Relaxed surfaces of SGaCl (P-3m1)

Miller indices refer to the conventional cell with roughly a = 3.7 Å, c = 12.2 Å. A slab's termination, or an adsorbate's site, needn't be the most stable one. Unless it was free, the lattice is the bulk crystal's, which may come from another functional.

A (0001) slab (2 Cl, 2 Ga and 2 S atoms), relaxed in r2SCAN+rVV10:
6
Lattice="3.6274 0 0 -1.8137 3.1414 0 0 0 23.3872" pbc="T T F"
Cl 0 2.094 6.963
Ga 0 2.094 9.067
S 1.814 1.047 10.075
S 0 2.094 13.312
Ga 1.814 1.047 14.32
Cl 1.814 1.047 16.424

A (0001) slab (2 Cl, 2 Ga and 2 S atoms), relaxed in r2SCAN+rVV10:
6
Lattice="3.6274 0 0 -1.8137 3.1414 0 0 0 23.0577" pbc="T T F"
S 0 2.094 6.97
Ga 1.814 1.047 7.979
Cl 1.814 1.047 10.085
Cl 0 2.094 12.973
Ga 0 2.094 15.079
S 1.814 1.047 16.088
